Relaxed structures from a DFT study of an O vacancy near the interface of amorphous HfO2 on amorphous In3GaZn2O8

They can include metastable forms and reference structures, such as a clean host or a free molecule. Learned potentials proposed many of the starting structures, and made any amorphous part.

A periodic cell (Ga20Hf80In60O319Zn40), relaxed in HSE06:
519
Lattice="11 11 0 -11 11 0 0 0 26.6804" pbc="T T T"
O -5.859 14.324 0.107
O 4.327 5.873 0.331
In 1.69 9.262 0.265
O 4.324 16.781 0.332
In 1.722 20.263 0.276
O 5.034 11.047 0.533
O -5.996 10.98 0.554
Ga 0.815 4.118 0.734
O -7.515 8.302 0.743
O 3.464 8.338 0.719
Ga 0.801 15.064 0.738
O -0.526 5.416 0.907
O -0.53 16.377 0.913
In -1.385 1.859 0.957
In -1.39 12.823 0.967
O 0.39 7.797 1.113
Zn 5.058 12.904 1.107
O 0.47 18.724 1.072
Zn -6.099 12.763 1.28
O -3.986 5.332 1.435
Zn 6.911 7.462 1.443
O -3.955 16.393 1.408
Zn -4.125 7.434 1.452
O -3.642 9.703 1.51
O 7.414 9.682 1.466
O -2.168 7.386 1.581
O -2.117 18.391 1.578
In -1.421 9.416 1.799
In -1.417 20.431 1.803
O 0.567 2.646 1.883
O 0.678 10.229 1.898
In 1.888 11.953 1.928
O 0.567 13.578 1.898
O 1.926 16.03 1.946
O 0.656 21.164 1.896
O 1.927 5.094 1.96
In 4.822 9.553 1.973
Zn -5.237 15.1 2.016
In 3.641 6.571 2.123
In -6.231 9.557 2.065
In 3.653 17.526 2.11
In -9.248 11.939 2.17
Zn 7.202 11.43 2.293
In -2.12 5.289 2.356
Ga 0.719 6.483 2.403
Zn -3.85 11.424 2.378
O 3.546 13.162 2.425
O -4.545 13.284 2.444
Zn 5.938 15.14 2.448
In -2.132 16.27 2.369
Ga 0.719 17.417 2.379
O -1.798 11.408 2.48
O 9.216 11.437 2.488
O 6.425 13.293 2.532
O -7.523 13.054 2.638
O -1.857 3.228 2.771
O -5.648 7.647 2.785
O 5.365 7.666 2.758
O -1.852 14.213 2.785
O 3.089 10.435 2.938
O -7.985 10.352 3.044
Zn 3.051 3.835 3.269
O 4.635 5.029 3.328
O 2.093 7.392 3.272
Zn 3.006 14.827 3.254
O 2.1 18.291 3.277
O 4.596 16.038 3.442
O 5.76 10.729 3.554
O -0.522 16.973 3.647
O -0.522 5.995 3.652
In 1.494 9.283 3.698
O -5.4 10.78 3.657
In 1.451 20.149 3.73
Zn 4.205 11.874 3.843
O -0.77 9.121 3.893
Zn -3.354 13.503 3.944
O -0.776 20.108 3.906
In 0.009 3.366 3.983
Zn 7.766 13.429 3.985
In -0.029 14.348 3.997
O 0.657 1.286 4.169
O -3.111 5.641 4.253
Zn -7.1 11.726 4.263
O 0.624 12.28 4.311
O -3.103 16.633 4.268
In -1.114 11.143 4.524
In 9.957 11.152 4.543
In 5.774 6.529 4.612
In -5.244 6.579 4.673
In -1.797 7.412 4.664
O 1.828 14.959 4.745
In -1.795 18.389 4.665
O 1.866 3.992 4.756
O 7.247 8.094 4.838
O -3.753 8.124 4.858
O -3.051 11.696 4.912
O 8.014 11.673 4.97
In 6.619 9.932 5.314
In -4.439 9.955 5.317
O 3.446 12.317 5.505
O -1.18 3.69 5.62
O 3.822 6.894 5.643
O -1.209 14.701 5.646
O 1.829 9.303 5.746
O -3.956 14.103 5.705
O 7.083 14.087 5.705
O 3.823 17.834 5.691
O 1.798 20.102 5.763
Ga -2.894 4.647 5.854
Ga -2.922 15.653 5.875
In -9.121 12.082 6.146
In 2.597 5.267 6.211
In 1.508 12.088 6.24
In 2.588 16.203 6.209
O 4.722 9.702 6.312
O -4.668 5.513 6.356
O -6.275 9.582 6.41
O -4.704 16.508 6.352
Ga 3.341 8.456 6.492
O -0.382 11.009 6.526
O 10.795 11.038 6.471
O -1.108 7.888 6.551
Ga -7.694 8.367 6.552
O -1.155 18.884 6.56
Ga 4.242 11.397 6.899
In -3.408 12.427 6.934
Zn -5.521 14.554 6.881
Zn 5.517 14.592 6.875
Zn 0.259 20.149 6.944
Zn 0.293 9.153 6.968
In 7.616 12.402 6.988
O 7.419 10.333 7.204
O -3.581 10.362 7.179
O -5.497 12.514 7.35
O 5.553 12.56 7.388
O 3.818 4.244 7.491
O -2.17 5.254 7.469
O 1.02 5.496 7.478
O 3.831 15.228 7.496
O -2.224 16.258 7.507
O 1.004 16.465 7.469
In -0.377 3.917 7.629
Ga -6.467 10.968 7.616
In -0.43 14.934 7.652
O 0.946 2.196 7.844
Ga -1.817 6.979 7.937
O 2.729 11.271 7.91
O 0.849 13.218 7.915
O -1.874 2.291 8.035
O -8.238 11.151 7.99
O -1.92 13.293 8.038
Ga -1.867 17.996 7.955
Zn -4.628 6.044 8.17
O 2.827 8.087 8.234
Zn -4.658 17.016 8.168
O 2.797 19.036 8.3
In -0.579 0.624 8.482
In -0.683 11.577 8.563
O -3.423 7.516 8.741
O -4.687 15.009 8.827
O 6.338 15.077 8.801
O -3.478 18.51 8.754
O 0.488 9.746 8.854
O 0.38 20.714 8.85
Zn 1.481 6.705 8.967
Zn 1.45 17.658 8.96
In -3.852 9.616 9.064
In 7.011 9.611 9.079
O -0.571 7 9.296
O -5.829 10.465 9.332
Zn -8.831 12.857 9.321
Zn 2.146 12.902 9.346
O -0.596 17.993 9.301
Zn 5.422 12.312 9.403
In 4.273 4.448 9.54
In 2.622 9.767 9.512
Zn -5.431 12.491 9.538
In 4.307 15.452 9.536
In -8.584 9.681 9.592
O 5.025 10.379 9.578
In -2.955 3.369 9.713
O -3.609 12.265 9.732
O 7.295 12.296 9.672
In -2.931 14.37 9.733
O -0.94 4.217 9.772
O -5.722 6.396 9.826
O 5.258 6.378 9.826
O -1.917 10.037 9.751
O 8.979 10.013 9.759
O -0.933 15.213 9.796
O -7.011 13.425 9.884
O 3.989 13.446 9.886
O 2.648 5.642 10.249
O 2.648 16.64 10.247
Ga -0.471 8.783 10.258
Ga -0.59 19.785 10.264
O -0.57 1.17 10.471
O -0.538 12.192 10.518
O 1.329 8.023 10.713
O 2.333 11.426 10.736
O 1.298 19.056 10.739
Ga -1.19 5.885 10.774
O -8.719 11.413 10.756
Ga -1.198 16.878 10.785
In -3.99 7.035 10.98
In 6.991 7.013 10.982
In 3.774 7.161 11.132
O -4.375 9.067 11.086
In 3.776 18.162 11.111
O 1.659 2.948 11.168
O -2.978 5.252 11.152
O 6.617 9.023 11.165
In 8.51 11.578 11.195
O 1.668 13.948 11.198
O -2.988 16.235 11.152
O -1.842 7.651 11.321
In -2.417 11.58 11.28
O -1.857 18.628 11.338
O -7.358 9.153 11.379
In -0.379 3.002 11.543
O 3.569 9.125 11.535
Ga 5.158 10.11 11.54
Ga -5.803 10.11 11.576
In -0.365 14.015 11.596
O -2.47 2.691 11.739
Zn -10.287 11.359 11.843
O -2.455 13.697 11.777
Zn 0.786 11.368 11.857
In -7.479 12.896 11.917
In 3.569 12.91 11.919
O 4.037 4.042 12.103
In 2.026 4.764 12.107
O -0.194 9.678 12.088
O -5.581 11.879 12.135
O 4.057 15.067 12.103
In 2.044 15.771 12.116
O -0.25 20.672 12.094
O -0.124 5.212 12.164
O 5.423 11.869 12.211
O -0.117 16.227 12.172
O 5.399 6.721 12.542
O -5.589 6.759 12.534
In 1.329 8.309 12.785
In 1.249 19.289 12.81
Zn -2.938 4.179 12.892
Zn -2.957 15.185 12.907
O -2.968 10.669 13.012
O 8.034 10.716 12.991
O -0.168 1.512 13.149
In -1.867 8.779 13.083
O 2.6 17.604 13.145
In -1.937 19.803 13.075
O 2.597 6.577 13.167
O -0.172 12.488 13.163
Ga 4.965 5.07 13.269
Ga 4.99 16.1 13.261
O -5.802 9.858 13.627
O -8.367 12.004 13.58
O 2.619 11.998 13.557
O 5.201 9.851 13.671
O -4.612 15.076 13.797
O 6.405 15.1 13.792
O -0.297 7.475 13.854
O 1.23 14.92 13.948
O -0.354 18.47 13.873
O 1.24 3.921 13.953
Zn -5.126 8.045 13.986
Zn 5.848 8.034 13.974
O -3.268 7.746 14.102
O 7.707 7.741 14.111
Hf -4.63 11.414 14.223
Hf 6.364 11.411 14.201
Zn -7.634 10.363 14.346
Zn 3.377 10.365 14.337
O -1.802 4.585 14.413
Hf -0.026 5.563 14.369
O -1.81 15.577 14.42
Hf -0.043 16.561 14.374
O 2.241 8.762 14.646
O 2.229 19.766 14.624
Hf 1.195 2.023 14.688
Zn -1.194 11.727 14.73
Zn 9.794 11.736 14.693
Hf 1.2 13.021 14.688
O 4.32 5.293 15.006
O 4.326 16.312 14.993
O -5.784 12.919 15.087
O 5.216 12.927 15.086
Hf 3.129 6.989 15.344
Hf 3.127 18.001 15.334
O 0.506 10.947 15.401
O -10.502 10.951 15.391
O 8.083 11.438 15.38
O -2.922 11.452 15.385
Zn -2.705 6.718 15.574
Zn -2.709 17.727 15.581
O -0.552 2.439 15.663
O -6.116 7.993 15.661
O 4.887 7.972 15.676
O -0.546 13.44 15.667
O 1.485 5.9 15.819
Hf -5.176 14.9 15.776
Hf 5.83 14.898 15.765
O 1.48 16.913 15.803
O -0.99 5.948 16.248
O -5.141 10.756 16.162
O 5.872 10.771 16.185
O -8.533 13.37 16.236
O 2.47 13.383 16.229
O -7.88 10.712 16.295
O 3.129 10.72 16.291
O -0.998 16.945 16.254
Hf -1.74 3.864 16.438
O -4.041 5.449 16.383
O -3.515 13.804 16.385
O 7.49 13.804 16.377
Hf -1.744 14.861 16.445
O -4.046 16.449 16.387
Hf -9.635 9.743 16.694
Hf 1.387 9.733 16.688
Hf -6.66 12.215 16.848
Hf 4.353 12.219 16.845
O -3.358 7.938 17.065
O 7.64 7.94 17.071
O 2.473 7.826 17.249
Hf -5.188 8.932 17.204
Hf 5.809 8.937 17.201
O 2.468 18.835 17.237
Hf -3.211 11.925 17.324
Hf 7.79 11.917 17.31
O -6.332 14.385 17.338
O 4.677 14.393 17.334
O -0.204 8.293 17.385
O -0.209 19.294 17.385
O 0.142 4.117 17.598
Hf 0.65 6.419 17.643
O 0.141 15.12 17.598
Hf 0.648 17.421 17.636
O -1.529 10.695 17.669
O 9.475 10.695 17.674
Hf 2.018 3.32 17.914
Hf 2.02 14.322 17.91
O -1.752 2.088 18.246
O -2.36 4.663 18.216
O -1.751 13.091 18.237
O -2.365 15.662 18.22
Hf -3.91 6.025 18.35
Hf -1.956 8.815 18.346
O -5.054 12.274 18.322
O 5.951 12.276 18.325
O -5.692 7.396 18.428
O 5.313 7.396 18.437
Hf -3.919 17.027 18.353
Hf -1.96 19.819 18.351
O -6.499 9.901 18.523
O 4.499 9.897 18.53
O -3.781 10.031 18.512
O 7.222 10.03 18.519
O -9.712 10.684 18.481
O 1.295 10.678 18.477
O 2.189 5.186 18.714
O -7.633 12.894 18.686
O 3.369 12.898 18.676
O 2.184 16.194 18.702
O 0.903 2.146 19.131
O 0.903 13.142 19.12
Hf -0.514 0.581 19.239
Hf -0.508 11.576 19.228
O -5.027 15.811 19.32
O 5.981 15.818 19.324
Hf -0.942 3.689 19.44
Hf -7.364 8.161 19.418
Hf 3.643 8.153 19.426
Hf 5.247 14.005 19.45
Hf -0.944 14.692 19.437
O -0.303 5.89 19.506
O -2.645 7.197 19.498
Hf -5.761 14 19.461
O -0.307 16.897 19.502
O -2.652 18.197 19.5
O 1.528 7.735 19.761
O 1.526 18.742 19.755
O -0.977 9.499 19.997
Hf -5.108 10.705 20.029
Hf 5.898 10.708 20.029
O -0.979 20.503 20.003
Hf -8.498 11.696 20.108
Hf 2.501 11.69 20.09
O -4.168 13.459 20.512
O 6.827 13.458 20.518
Hf 1.539 5.793 20.642
Hf 1.536 16.8 20.634
O -1.159 1.958 20.71
O -2.28 4.512 20.732
O 3.638 6.562 20.681
O -6.478 12.045 20.736
O 4.518 12.045 20.724
O -1.161 12.955 20.693
O -2.278 15.515 20.736
O 3.635 17.564 20.658
O -8.276 9.736 20.752
O 2.723 9.733 20.756
O -5.933 9.035 20.908
O 5.072 9.036 20.91
O 0.493 4.006 21.036
O -10.357 11.204 21.011
O 0.64 11.199 20.999
O 0.491 15.008 21.027
Hf -1.694 6.352 21.147
Hf -1.692 17.359 21.139
Hf 0.714 9.087 21.197
O -6.684 14.697 21.184
O 4.301 14.699 21.151
Hf 0.715 20.094 21.198
O -3.676 10.645 21.369
O 7.327 10.652 21.375
O -8.689 12.942 21.735
O 2.301 12.937 21.715
O 0.116 6.988 21.881
O 0.111 18.002 21.877
Hf -3.518 14.511 22.001
Hf 7.485 14.51 22.005
Hf 0.328 2.165 22.095
O -2.958 7.614 22.094
Hf 0.318 13.16 22.077
O -2.945 18.634 22.093
Hf 4.39 16.502 22.241
Hf 4.385 5.494 22.271
O -4.595 5.224 22.389
O -4.591 16.234 22.387
O 2.254 5.631 22.549
O 2.253 16.654 22.534
Hf -7.092 9.15 22.615
Hf 3.904 9.159 22.607
Hf -2.78 9.528 22.648
Hf 8.229 9.55 22.66
Hf -6.84 13.157 22.691
Hf 4.154 13.16 22.654
O 1.97 8.565 22.826
O -0.764 9.402 22.792
O 1.972 19.571 22.823
O -0.76 20.429 22.8
O -2.153 5.374 23.079
O -6.803 11.046 23.142
O 4.212 11.053 23.12
O -2.15 16.384 23.077
O -2.111 2.631 23.281
O -6.187 7.384 23.27
O 4.816 7.397 23.279
O -4.798 13.364 23.262
O 6.191 13.376 23.261
O -2.092 13.636 23.258
O 4.026 15.054 23.636
O 0.62 0.699 23.744
O 0.587 11.691 23.714
O -6.932 15.051 23.692
O 0.424 3.26 23.822
Hf -3.752 6.611 23.803
Hf 1.347 6.873 23.83
O 0.427 14.265 23.81
Hf -3.745 17.621 23.779
Hf 1.35 17.882 23.831
O -3.717 8.677 24.248
O -2.376 10.926 24.209
O 7.294 8.671 24.251
O 8.622 10.933 24.251
Hf -1.281 4.223 24.549
Hf -1.279 15.22 24.537
O -7.76 12.845 24.608
O 3.204 12.835 24.558
Hf -0.498 10.262 24.687
Hf -3.438 12.69 24.658
Hf 7.533 12.722 24.677
Hf -0.477 21.273 24.701
O 3.736 9.231 24.843
O -0.076 5.93 24.911
O -7.254 9.197 24.852
O 6.136 11.21 24.941
O -0.076 16.926 24.905
O -5.259 5.805 25
O 5.75 5.822 25.001
O 2.818 6.328 25.042
O -4.876 11.228 24.974
O 2.812 17.315 25.04
O 0.572 8.521 25.24
O 0.591 19.527 25.238
Hf 1.179 1.911 25.3
Hf -6.895 11.114 25.297
Hf 4.128 11.141 25.271
Hf 1.163 12.905 25.258
O -2.996 14.52 25.448
O -2.97 3.528 25.484
O -2.601 6.278 25.479
O -2.596 17.268 25.479
Hf -6.508 7.403 25.616
Hf 4.491 7.439 25.598
Hf 3.838 15.348 25.603
Hf 3.863 4.389 25.666
Hf -3.728 9.912 26.1
Hf 7.306 9.916 26.066
O -0.175 0.597 26.203
O -0.419 3.143 26.199
O 2.139 3.581 26.249
O -1.724 9.179 26.23
O -0.148 11.572 26.188
O -0.435 14.117 26.192
O -1.697 20.166 26.217
Zn -4.242 4.714 26.309
O 2.142 14.523 26.264
Zn -4.08 15.87 26.257
Hf -0.993 7.131 26.363
O 5.259 14.203 26.401
Hf -0.96 18.135 26.373
O -4.923 8.28 26.528
O 6.058 8.329 26.534
O -8.645 11.299 26.507
O 2.373 11.315 26.505
O -3.016 11.96 26.588
O 7.94 11.984 26.632
